Relaxed structures from a DFT study of these cases:
- an O vacancy with added S near the interface of amorphous HfO2 on amorphous InGa3Zn2O8
- an O vacancy near the interface of amorphous HfO2 on amorphous InGa3Zn2O8

They can include metastable forms and reference structures, such as a clean host or a free molecule. Learned potentials proposed many of the starting structures, and made any amorphous part.

A periodic cell (Ga30Hf40In10O159SZn20, charge +4), relaxed in r2SCAN:
260
Lattice="11 0 0 0 11 0 0 0 25.96" pbc="T T T"
Ga 0.91 4.903 0.219
O 0.652 1.413 0.477
Ga 1.871 9.376 0.576
O 4.419 10.964 0.657
O 4.575 5.744 0.75
O 0.661 8.012 0.796
O 3.513 8.47 0.929
Zn 4.861 1.873 0.969
O 10.309 5.852 0.986
In 9.719 2.451 1.07
O 7.743 9.952 1.353
O 1.879 5.59 1.704
O 7.293 5.88 1.718
Zn 7.326 0.839 1.77
Zn 7.188 7.968 1.787
In 9.836 9.864 1.883
Zn 5.787 4.593 2.029
O 1.046 10.367 1.955
O 3.238 1.992 2.122
Ga 4.604 9.782 2.111
Ga 1.453 1.335 2.188
O 6.258 2.638 2.164
Ga 0.507 6.835 2.318
Zn 2.744 3.865 2.4
In 3.5 6.83 2.442
O 9.193 7.845 2.377
O 9.403 0.888 2.496
O 0.843 3.155 2.566
O 8.928 3.669 2.586
Ga 8.978 5.534 2.577
O 5.359 8.098 2.824
O 5.846 0.068 3.046
O 4.239 4.815 3.315
O 1.694 7.899 3.259
O 3.405 10.187 3.459
O 10.642 5.788 3.608
Zn 4.122 1.041 3.679
Zn 7.543 2.869 3.666
Ga 1.562 9.735 3.741
O 1.224 0.771 4.077
Ga 0.403 4.165 4.066
O 10.323 9.715 4.154
O 8.202 6.072 4.306
In 10.12 0.886 4.526
In 9.103 7.965 4.512
Ga 6.769 10.644 4.558
O 3.673 6.971 4.691
Ga 5.537 7.839 4.684
O 7.143 8.876 4.801
O 8.027 1.033 4.939
O 10.404 2.992 5.111
O 1.916 4.67 5.072
Ga 3.74 5.103 5.098
O 3.709 2.058 5.203
O 6.702 3.559 5.229
Ga 7.34 5.208 5.638
O 1.736 9.463 5.638
O 5.866 6.315 5.716
Ga 2.8 8.037 5.921
In 1.986 1.255 6.027
O 5.895 0.238 6.077
Zn 5.093 2.866 6.187
O 4.591 8.701 6.319
O 9.799 7.907 6.486
Zn 10.995 9.432 6.503
O 10.892 0.457 6.611
Ga 7.481 1.215 6.752
Ga 10.534 3.277 6.919
O 3.98 4.476 6.916
Zn 1.768 5.067 7.039
Ga 4.751 10.331 7.197
O 10.843 5.032 7.332
O 8.147 5.25 7.335
O 2.126 7.065 7.314
O 1.288 2.757 7.356
Zn 5.572 7.229 7.367
O 3.119 0.174 7.508
Ga 9.643 6.407 7.518
O 8.379 10.774 7.62
O 6.296 2.337 7.652
O 9.117 2.316 7.675
Ga 9.957 0.572 8.293
O 7.043 7.723 8.485
Ga 7.499 9.467 8.58
In 7.694 3.634 8.716
O 0.326 9.911 8.658
O 5.821 10.338 8.73
Ga 4.241 4.597 8.844
O 4.497 6.581 8.816
Ga 2.154 10.412 8.907
Ga 2.728 7.23 9.074
Zn 5.48 1.377 9.248
Zn 1.837 2.466 9.158
O 9.975 7.036 9.252
O 3.418 9.106 9.293
O 3.82 2.833 9.486
O 2.47 5.292 9.459
O 6.013 4.599 9.669
Ga 10.698 8.677 9.946
O 8.776 9.446 10.006
O 7.128 2.02 10.113
O 1.993 0.746 10.162
O 9.842 0.963 10.154
In 6.14 6.671 10.202
O 0.471 3.317 10.277
O 1.384 7.74 10.284
O 8.67 4.31 10.537
Ga 9.362 6.015 10.65
Ga 4.521 9.752 10.712
Ga 1.358 4.805 10.823
O 4.912 0.504 10.941
Ga 8.204 0.881 11.058
Zn 0.459 0.414 11.297
O 7.992 7.037 11.305
O 5.95 8.661 11.285
In 3.64 2.007 11.494
Zn 6.701 3.454 11.539
Ga 7.803 8.89 11.48
O 10.875 5.627 11.636
O 4.679 6.392 11.714
O 0.214 9.474 11.736
In 9.984 3.119 11.805
Ga 1.806 8.328 12.027
O 3.365 9.32 12.15
O 2.35 3.967 12.262
O 7.793 10.549 12.32
O 8.111 2.139 12.521
O 4.999 3.386 12.51
Ga 3.95 4.948 12.501
O 0.068 1.578 12.747
O 2.026 6.662 12.87
Zn 5.39 7.665 13.022
O 2.692 1.216 13.128
S 7.552 5.255 13.343
O 10.058 7.713 13.48
Hf 0.165 5.999 13.679
O 7.087 6.728 13.746
Zn 10.396 9.616 13.653
Zn 2.986 10.396 13.748
O 10.734 3.961 13.751
Hf 1.44 2.566 13.886
Hf 7.452 0.776 14.151
O 4.258 5.409 14.281
O 1.927 8.669 14.327
O 7.209 4.415 14.701
Hf 3.079 7.067 14.788
Zn 8.741 7.369 14.783
O 4.862 8.076 14.822
O 8.871 10.537 14.789
O 5.692 1.83 14.854
O 0.376 10.555 15.015
Hf 5.036 3.711 15.102
O 8.665 2.054 15.21
O 1.531 5.706 15.19
O 6.204 10.441 15.242
O 3.065 3.098 15.321
O 9.951 5.867 15.428
O 3.104 10.699 15.627
O 0.682 2.013 15.664
Hf 9.234 3.981 15.706
Hf 10.052 0.742 16.01
Hf 4.777 0.548 16.3
Hf 1.425 9.43 16.287
O 7.84 7.618 16.38
Hf 6.145 8.75 16.43
O 2.575 7.609 16.69
O 10.862 7.982 16.741
O 10.955 4.039 16.933
O 5.47 4.067 16.978
Hf 0.647 6.11 17.003
Hf 1.915 2.967 17.108
O 8.318 4.429 17.348
O 10.241 10.345 17.503
O 5.371 7.215 17.577
O 4.857 9.826 17.611
O 6.115 1.228 17.677
O 3.586 1.847 17.749
O 9.61 1.865 17.799
O 2.139 4.831 17.948
Hf 6.801 5.731 17.921
Hf 9.121 8.487 17.872
O 7.459 9.676 17.916
O 2.208 10.006 18.01
O 1.125 1.747 18.532
Hf 3.599 8.144 18.496
Hf 5.344 2.847 18.797
O 10.73 5.749 18.831
O 8.178 6.88 18.83
Hf 10.126 3.647 18.884
O 1.649 7.571 19.095
Hf 10.204 0.489 19.215
Hf 6.586 0.044 19.318
Hf 2.738 0.506 19.336
O 6.055 4.801 19.434
O 10.123 8.411 19.606
O 3.806 6.443 19.66
O 6.994 2.149 19.844
O 4.706 0.969 19.945
Hf 1.794 5.663 19.922
O 8.78 4.499 20.046
O 3.474 9.469 20.098
O 8.509 10.824 20.116
O 0.843 10.793 20.198
O 0.723 3.913 20.271
O 9.933 2.12 20.447
O 4.229 3.437 20.412
Hf 9.479 6.438 20.466
Hf 0.919 8.788 20.619
O 6.261 9.805 20.973
O 2.406 1.637 21.129
Hf 4.731 5.328 21.194
O 0.411 6.754 21.3
Hf 7.698 3.303 21.36
O 8.176 7.679 21.398
Hf 0.609 2.323 21.583
O 2.662 5.566 21.742
Hf 4.463 9.075 21.893
Hf 8.2 9.634 21.857
Hf 4.259 2.041 22.022
O 6.639 4.908 21.971
O 5.347 7.189 22.003
O 10.36 9.484 21.98
O 2.349 8.428 22.122
O 9.114 5.517 22.354
O 6.279 2.175 22.507
O 4.277 10.997 22.529
O 4.268 3.991 22.901
Hf 7.271 6.659 22.943
O 8.763 2.796 22.998
Hf 1.696 6.762 23.1
O 0.548 3.506 23.168
O 0.482 0.967 23.27
O 7.269 8.704 23.508
O 8.751 10.761 23.524
Hf 10.745 10.174 23.805
Hf 9.69 4.409 23.934
O 3.221 1.754 24.046
O 0.406 8.221 23.99
O 4.318 8.943 24.039
Hf 7.159 2.184 24.422
O 3.183 6.36 24.4
O 0.37 5.806 24.526
O 5.866 5.956 24.484
O 8.617 6.462 24.64
Hf 3.985 10.889 24.571
O 6.131 0.309 24.657
Hf 1.325 2.203 24.723
Hf 4.198 4.483 24.801
O 1.956 10.364 24.999
O 8.104 3.885 25.148
Hf 7.554 9.967 25.176
O 5.484 3.007 25.402
Hf 10.258 7.381 25.421
Hf 4.708 7.47 25.37
O 9.666 9.411 25.544
O 10.737 3.527 25.57
O 2.394 3.846 25.564
Zn 7.294 5.495 25.814
O 8.235 1.237 25.916
O 6.391 8.355 25.952

A periodic cell (Ga30Hf40In10O159SZn20), relaxed in r2SCAN:
260
Lattice="11 0 0 0 11 0 0 0 25.96" pbc="T T T"
O 6.292 8.42 0.013
Ga 0.901 4.835 0.192
O 0.678 1.337 0.38
Ga 1.833 9.364 0.553
O 4.308 10.994 0.663
O 4.539 5.742 0.752
O 10.308 5.827 0.937
O 0.517 8.094 0.855
O 3.462 8.461 0.916
Zn 4.81 1.887 0.997
In 9.781 2.452 1.099
O 7.741 9.968 1.305
Zn 7.329 0.856 1.713
O 1.86 5.524 1.67
O 7.202 5.865 1.705
Zn 7.107 7.978 1.775
In 9.829 9.808 1.812
O 1.085 10.383 1.937
Ga 1.441 1.308 2.132
O 6.253 2.624 2.145
Zn 5.738 4.577 2.083
Ga 4.53 9.78 2.094
O 3.194 2.041 2.179
Ga 0.534 6.78 2.271
O 9.046 7.777 2.332
O 0.623 3.056 2.368
O 9.376 0.863 2.459
O 8.917 3.732 2.549
Ga 8.91 5.619 2.536
In 3.492 6.777 2.472
Zn 2.667 3.854 2.704
O 5.258 8.088 2.855
O 5.802 0.061 2.974
O 1.731 7.864 3.164
O 4.27 4.916 3.385
O 3.375 10.174 3.482
Zn 7.584 2.862 3.635
O 10.605 5.809 3.554
Zn 4.088 1.017 3.708
Ga 1.529 9.677 3.722
Ga 0.188 4.082 3.882
O 10.333 9.648 3.965
O 1.189 0.777 4.05
O 8.184 6.06 4.289
In 10.097 0.801 4.495
In 9.081 7.96 4.481
Ga 6.762 10.662 4.473
O 1.92 4.303 4.551
Ga 5.473 7.897 4.713
O 7.123 8.898 4.692
O 8.024 1.004 4.911
O 3.489 6.93 4.873
O 10.254 2.969 5.008
O 6.624 3.556 5.109
Ga 3.488 5.078 5.161
O 3.692 1.998 5.25
Ga 7.223 5.197 5.55
O 1.648 9.379 5.588
O 5.883 6.429 5.704
O 5.876 0.265 5.971
In 1.916 1.251 5.997
Ga 2.787 8.079 6.106
Zn 5.07 2.908 6.172
O 4.6 8.728 6.342
O 9.768 7.921 6.433
O 10.812 0.345 6.541
Zn 0.032 9.343 6.675
Ga 7.454 1.161 6.751
Ga 10.44 3.413 6.781
O 4.072 4.537 6.836
Ga 4.767 10.415 7.138
O 10.543 5.173 7.203
O 1.06 2.666 7.279
O 7.941 5.21 7.269
O 3.057 0.066 7.398
Zn 5.666 7.239 7.403
O 9.07 2.335 7.53
O 6.293 2.336 7.593
Ga 9.104 6.654 7.596
O 2.039 7.491 7.679
O 8.299 10.781 7.734
Ga 9.903 0.653 8.187
Zn 0.933 5.927 8.169
O 7.405 7.686 8.152
O 0.413 9.848 8.639
In 7.673 3.626 8.675
O 5.785 10.462 8.656
Ga 4.201 4.691 8.751
Ga 7.443 9.435 8.809
O 4.537 6.703 8.871
Ga 2.205 10.377 8.887
Zn 1.827 2.635 8.961
O 10.245 6.907 9.146
O 3.78 2.902 9.192
Zn 5.442 1.614 9.254
Ga 2.843 7.449 9.417
O 2.385 5.509 9.502
O 5.984 4.65 9.55
O 3.477 9.225 9.555
O 1.943 0.801 9.976
O 9.878 1.033 10.016
Ga 10.731 8.689 9.964
O 8.945 9.263 10.003
O 7.169 2.118 10.126
In 6.245 6.632 10.214
O 8.961 4.143 10.31
O 6.38 8.814 10.474
Ga 9.586 5.864 10.602
O 1.37 7.892 10.603
O 1.163 3.212 10.663
Ga 4.855 9.934 10.682
O 4.801 0.763 10.861
Ga 8.262 0.943 11.011
O 8.141 6.828 11.049
Zn 0.488 0.399 11.122
In 3.237 2.045 11.294
Ga 1.844 4.916 11.256
O 0.073 5.468 11.581
Ga 7.965 8.695 11.589
Zn 7.28 3.526 11.716
In 10.356 3.175 11.815
O 3.424 4.082 11.76
O 10.987 9.587 11.818
O 5.068 6.628 11.941
O 7.959 10.519 12.13
O 4.47 9.46 12.421
Ga 1.068 8.106 12.518
O 7.997 1.923 12.61
O 10.726 1.262 12.668
Ga 4.654 5.036 12.656
O 2.518 1.002 12.942
O 2.098 6.385 12.853
O 5.983 3.862 13.063
Zn 9.802 10.498 13.117
Zn 5.635 8.112 13.169
O 0.952 3.67 13.307
O 7.54 8.168 13.3
S 8.884 4.653 13.366
O 10.571 7.429 13.459
Zn 3.288 10.315 13.593
Hf 0.284 5.549 13.822
O 2.015 8.694 14.087
Hf 7.16 0.894 14.158
Hf 1.194 1.87 14.216
Zn 8.786 7.188 14.381
O 4.269 5.235 14.507
Hf 3.144 6.978 14.717
O 8.726 10.717 14.709
O 5.374 1.874 14.902
O 4.931 7.897 14.972
O 0.458 0.081 15.216
O 10.475 2.459 15.25
Hf 5.639 3.903 15.168
O 1.672 5.688 15.329
O 6.062 10.457 15.282
O 7.978 2.119 15.497
O 3.119 10.6 15.516
O 2.415 2.57 15.618
O 10.16 5.696 15.644
O 7.201 4.981 15.761
Hf 9.123 3.925 15.887
Hf 9.689 0.82 16.073
O 8.029 7.774 16.117
Hf 1.419 9.533 16.191
Hf 4.664 0.567 16.337
Hf 6.23 8.709 16.385
O 2.655 7.709 16.598
O 10.976 8.008 16.706
Hf 0.721 6.131 17.06
O 0.124 3.926 17.162
O 5.278 3.932 17.155
Hf 1.986 3.052 17.436
O 10.184 10.315 17.451
O 5.505 7.178 17.608
O 6.097 1.162 17.686
Hf 9.162 8.419 17.738
O 4.872 9.768 17.667
O 8.509 4.244 17.767
Hf 6.854 5.569 17.823
O 3.585 1.752 17.919
O 9.506 1.792 17.89
O 7.502 9.621 17.899
O 2.167 10.007 17.936
O 2.307 4.968 18.025
Hf 3.667 8.098 18.403
O 1.076 1.608 18.561
O 8.259 6.794 18.698
Hf 5.357 2.764 18.851
Hf 10.109 3.585 18.94
O 10.795 5.725 18.913
O 1.696 7.536 19.052
Hf 10.232 0.381 19.191
Hf 6.587 10.956 19.276
Hf 2.769 0.394 19.368
O 6.194 4.671 19.494
O 10.157 8.397 19.557
O 3.885 6.459 19.695
O 7.031 2.052 19.853
Hf 1.832 5.647 19.947
O 4.741 0.903 20.019
O 3.43 9.419 20.07
O 8.504 10.771 20.108
O 0.891 3.816 20.22
O 0.863 10.728 20.243
O 8.96 4.486 20.34
O 9.984 2.023 20.444
O 4.224 3.415 20.439
Hf 9.49 6.474 20.457
Hf 0.953 8.732 20.566
O 6.237 9.739 20.933
O 2.45 1.541 21.124
Hf 4.777 5.315 21.186
Hf 7.619 3.29 21.309
O 0.429 6.739 21.305
O 8.104 7.672 21.339
Hf 0.653 2.245 21.514
O 2.704 5.571 21.768
Hf 8.185 9.618 21.817
Hf 4.457 9.03 21.869
Hf 4.27 1.993 22.022
O 6.663 4.918 22.03
O 5.338 7.169 22.029
O 10.332 9.414 21.97
O 2.348 8.411 22.119
O 6.267 2.142 22.527
O 9.158 5.729 22.538
O 4.308 10.947 22.535
O 8.746 2.785 22.917
O 4.281 3.961 22.914
Hf 7.269 6.693 22.983
O 0.545 3.458 23.089
Hf 1.686 6.753 23.097
O 0.489 0.922 23.222
O 7.186 8.745 23.465
O 8.738 10.748 23.493
Hf 9.734 4.324 23.828
Hf 10.734 10.141 23.769
O 3.221 1.699 24.017
O 0.415 8.2 24
O 4.291 8.905 24.024
Hf 7.146 2.216 24.421
O 3.138 6.345 24.426
O 0.341 5.774 24.504
O 5.823 5.965 24.489
Hf 3.974 10.844 24.564
O 6.121 0.316 24.707
Hf 1.324 2.163 24.667
Hf 4.185 4.479 24.796
O 8.449 6.736 24.789
O 1.947 10.303 24.95
O 8.081 3.973 25.011
Hf 7.543 9.95 25.138
O 5.472 3.009 25.416
Hf 10.231 7.344 25.397
Hf 4.66 7.452 25.383
O 10.718 3.48 25.507
O 2.369 3.813 25.474
O 9.659 9.43 25.506
Zn 7.267 5.503 25.809
O 8.259 1.318 25.89

A periodic cell (Ga30Hf40In10O159SZn20, charge +3, net moment 1 μB), relaxed in r2SCAN:
260
Lattice="11 0 0 0 11 0 0 0 25.96" pbc="T T T"
Ga 0.867 4.793 0.258
O 0.645 1.319 0.371
Ga 1.841 9.327 0.558
O 4.547 5.703 0.739
O 4.302 10.984 0.674
O 0.559 8.031 0.832
O 3.49 8.442 0.917
Zn 4.796 1.88 1.007
O 10.292 5.793 0.982
In 9.726 2.437 1.083
O 7.694 9.955 1.32
Zn 7.29 0.845 1.711
O 1.869 5.514 1.705
O 7.213 5.86 1.71
Zn 7.112 7.963 1.782
In 9.811 9.822 1.799
O 1.084 10.368 1.921
Ga 1.44 1.314 2.099
Zn 5.746 4.579 2.097
Ga 4.532 9.781 2.11
O 3.195 2.045 2.196
O 6.238 2.63 2.16
O 0.634 3.078 2.337
Ga 0.547 6.785 2.291
O 9.074 7.792 2.297
O 9.355 0.856 2.44
Ga 8.925 5.597 2.531
In 3.5 6.786 2.468
O 8.918 3.713 2.572
Zn 2.698 3.86 2.723
O 5.274 8.089 2.861
O 5.796 0.075 3.005
O 1.747 7.865 3.184
O 4.29 4.948 3.411
O 3.379 10.17 3.499
Zn 7.562 2.871 3.64
O 10.616 5.822 3.58
Zn 4.079 1.024 3.712
Ga 1.527 9.68 3.709
Ga 0.232 4.101 3.855
O 1.204 0.797 4.017
O 10.357 9.664 3.957
O 8.187 6.094 4.27
In 10.119 0.844 4.44
In 9.102 7.983 4.445
Ga 6.794 10.692 4.48
O 1.954 4.296 4.593
Ga 5.505 7.916 4.707
O 7.147 8.927 4.711
O 8.062 1.042 4.899
O 3.517 6.969 4.915
O 10.329 3.008 5.019
O 6.665 3.575 5.159
Ga 3.505 5.12 5.181
O 3.728 1.94 5.32
Ga 7.245 5.239 5.541
O 1.681 9.427 5.6
O 5.914 6.471 5.737
O 5.959 0.323 6.006
In 1.915 1.207 5.976
Ga 2.844 8.152 6.122
Zn 5.09 2.935 6.178
O 9.762 7.979 6.42
O 4.66 8.778 6.369
O 10.839 0.336 6.467
Ga 7.529 1.251 6.73
Zn 0.052 9.363 6.656
Ga 10.532 3.515 6.763
O 4.099 4.564 6.872
Ga 4.795 10.483 7.105
O 1.018 2.562 7.347
O 7.961 5.319 7.277
O 10.631 5.27 7.254
O 3.083 0.068 7.442
Zn 5.74 7.315 7.412
O 9.123 2.421 7.453
O 6.362 2.412 7.627
Ga 9.178 6.702 7.581
O 2.173 7.61 7.762
O 8.356 10.918 7.826
Ga 10.043 0.805 8.078
Zn 1.032 6.068 8.165
O 7.433 7.779 8.285
In 7.774 3.682 8.632
O 0.464 9.896 8.652
O 5.768 10.537 8.676
Ga 4.275 4.734 8.773
Ga 7.417 9.56 8.813
Zn 2.03 2.594 8.885
O 4.672 6.688 8.925
Ga 2.274 10.358 8.935
Zn 5.521 1.571 9.191
O 3.917 2.948 9.216
O 10.248 7.134 9.159
O 2.463 5.596 9.539
Ga 2.959 7.498 9.504
O 6.123 4.599 9.778
O 3.545 9.276 9.785
O 10.134 1.203 9.908
O 9.26 4.303 9.939
O 2.069 0.8 10.017
Ga 10.774 8.816 10
O 7.409 1.947 10.107
In 6.371 6.712 10.242
O 8.88 9.671 10.165
Ga 9.653 5.98 10.546
O 1.379 3.248 10.593
O 1.396 7.924 10.639
O 6.421 8.944 10.572
Ga 8.56 0.612 10.708
Ga 4.93 10.083 10.842
O 4.938 0.942 10.935
O 8.252 6.979 11.117
In 3.273 2.1 11.342
In 10.445 3.032 11.256
Zn 6.654 3.195 11.335
Ga 1.887 4.982 11.258
Zn 0.829 0.301 11.377
O 0.043 5.38 11.566
Ga 7.955 8.837 11.695
O 3.458 4.131 11.805
O 10.946 9.578 11.85
O 5.11 6.775 11.945
O 7.888 10.912 12.278
O 8.544 3.058 12.366
O 10.584 1.233 12.549
Ga 1.042 8.063 12.523
Ga 4.679 5.167 12.614
O 4.835 9.85 12.686
O 2.344 0.878 12.84
O 2.068 6.326 12.84
O 5.994 3.904 12.923
O 0.758 3.581 13.255
S 8.676 4.314 13.342
Zn 5.636 8.162 13.28
Zn 9.878 10.5 13.306
O 10.516 7.381 13.409
O 7.57 8.31 13.389
Zn 3.292 10.305 13.705
Hf 0.212 5.471 13.756
O 2.061 8.669 14.011
Hf 6.898 0.5 14.149
Hf 0.995 1.803 14.141
O 4.229 5.242 14.447
O 5.215 1.765 14.497
Zn 8.833 7.374 14.559
Hf 3.074 6.962 14.744
O 8.562 10.458 14.787
Hf 5.487 3.757 15.017
O 4.832 7.924 15.01
O 0.258 10.918 15.027
O 9.702 5.509 15.167
O 7.815 1.927 15.271
O 10.357 2.328 15.262
O 1.487 5.729 15.326
O 5.824 10.49 15.443
O 2.331 2.284 15.566
O 3.015 10.588 15.618
O 6.977 4.72 15.843
Hf 8.958 3.752 15.911
Hf 9.505 0.7 16.047
Hf 4.363 0.986 16.228
O 7.822 7.595 16.268
Hf 1.315 9.542 16.26
Hf 6.073 8.753 16.55
O 2.535 7.685 16.627
O 10.814 7.909 16.631
O 4.648 3.208 16.72
O 0.074 4.054 17.016
Hf 0.817 6.199 17.208
Hf 1.878 3.038 17.35
O 10.219 10.314 17.426
O 5.819 1.06 17.637
O 5.346 7.097 17.566
O 8.574 4.392 17.711
Hf 6.947 5.735 17.706
O 9.272 1.811 17.772
Hf 9.116 8.432 17.779
O 7.506 9.707 17.803
O 3.292 1.643 18.024
O 1.996 10.022 17.99
O 2.28 4.903 18.082
O 4.905 9.58 18.059
O 0.752 1.847 18.533
Hf 3.609 7.998 18.494
Hf 5.195 2.719 18.782
O 8.213 6.867 18.777
Hf 10.112 3.599 18.889
O 5.995 4.582 18.937
O 10.749 5.7 18.915
O 1.601 7.442 19.003
Hf 10.066 0.443 19.168
Hf 6.406 10.886 19.266
Hf 2.659 0.344 19.479
O 10.137 8.395 19.531
O 6.885 2.01 19.769
O 3.799 6.443 19.802
Hf 1.749 5.595 20.046
O 4.616 0.868 20.053
O 3.196 9.375 20.137
O 8.392 10.73 20.078
O 8.848 4.459 20.23
O 0.695 10.799 20.229
O 0.74 3.844 20.317
O 9.789 2.055 20.442
O 4.23 3.422 20.454
Hf 9.445 6.419 20.482
Hf 0.891 8.75 20.584
O 6.143 9.704 20.965
O 2.338 1.605 21.129
Hf 7.636 3.158 21.26
Hf 4.667 5.281 21.306
O 0.392 6.747 21.304
O 8.07 7.647 21.327
Hf 0.499 2.212 21.55
O 6.633 4.87 21.808
Hf 8.121 9.585 21.819
O 2.61 5.51 21.852
Hf 4.358 8.994 21.92
Hf 4.209 1.976 22.035
O 10.298 9.392 21.958
O 5.284 7.137 22.075
O 2.268 8.388 22.178
O 6.222 2.106 22.492
O 9.112 5.646 22.451
O 4.191 10.925 22.527
O 8.694 2.774 22.944
O 4.257 3.948 22.946
Hf 7.239 6.631 22.944
O 0.452 3.434 23.112
O 0.438 0.888 23.231
Hf 1.62 6.732 23.169
O 7.229 8.653 23.493
O 8.695 10.715 23.486
Hf 10.681 10.107 23.777
Hf 9.645 4.354 23.893
O 3.174 1.694 24.02
O 0.321 8.161 24.012
O 4.292 8.898 24.035
Hf 7.105 2.163 24.406
O 3.117 6.339 24.446
O 5.815 5.91 24.457
O 0.305 5.748 24.551
Hf 3.924 10.842 24.577
O 6.074 0.271 24.667
Hf 1.27 2.167 24.66
O 8.504 6.504 24.715
Hf 4.148 4.448 24.851
O 1.927 10.255 24.949
O 8.026 3.887 25.072
Hf 7.505 9.932 25.154
O 5.429 2.961 25.41
Hf 10.183 7.314 25.445
Hf 4.67 7.426 25.37
O 10.673 3.467 25.523
O 2.329 3.793 25.502
O 9.612 9.389 25.527
Zn 7.216 5.453 25.82
O 8.209 1.246 25.876
O 6.33 8.345 25.954
